Relaxed crystal structures

Gd3Pd5 (Cmcm), relaxed in r2SCAN:
{"group": "Cmcm", "cell": {"a": 9.213, "b": 7.171, "c": 9.716}, "sites": [["Gd", "4c", 0, 0.1251, 0.25], ["Gd", "8e", 0.2981, 0, 0], ["Pd", "4c", 0, 0.5252, 0.25], ["Pd", "8f", 0, 0.1846, 0.5497], ["Pd", "8g", 0.2221, 0.784, 0.25]]}

Gd3Pd5 (Cmcm), relaxed in PBEsol:
{"group": "Cmcm", "cell": {"a": 9.109, "b": 7.079, "c": 9.625}, "sites": [["Gd", "4c", 0, 0.1221, 0.25], ["Gd", "8e", 0.2975, 0, 0], ["Pd", "4c", 0, 0.523, 0.25], ["Pd", "8f", 0, 0.1861, 0.5491], ["Pd", "8g", 0.2228, 0.7841, 0.25]]}

Mn11Pd21 (P4/mmm), relaxed in PBEsol:
{"group": "P4/mmm", "cell": {"a": 7.752, "c": 7.537}, "sites": [["Mn", "1a", 0, 0, 0], ["Mn", "2e", 0, 0.5, 0.5], ["Mn", "4j", 0.2532, 0.2532, 0], ["Mn", "4k", 0.2485, 0.2485, 0.5], ["Pd", "1b", 0, 0, 0.5], ["Pd", "1c", 0.5, 0.5, 0], ["Pd", "1d", 0.5, 0.5, 0.5], ["Pd", "2f", 0, 0.5, 0], ["Pd", "8s", 0.2492, 0, 0.2485], ["Pd", "8t", 0.2472, 0.5, 0.2562]]}

Mn2Pd3 (C2/m), relaxed in r2SCAN:
{"group": "C2/m", "cell": {"a": 13.726, "b": 3.942, "c": 2.793, "beta": 99.95}, "sites": [["Mn", "4i", 0.1936, 0, 0.1676], ["Pd", "2a", 0, 0, 0], ["Pd", "4i", 0.3907, 0, 0.4036]]}
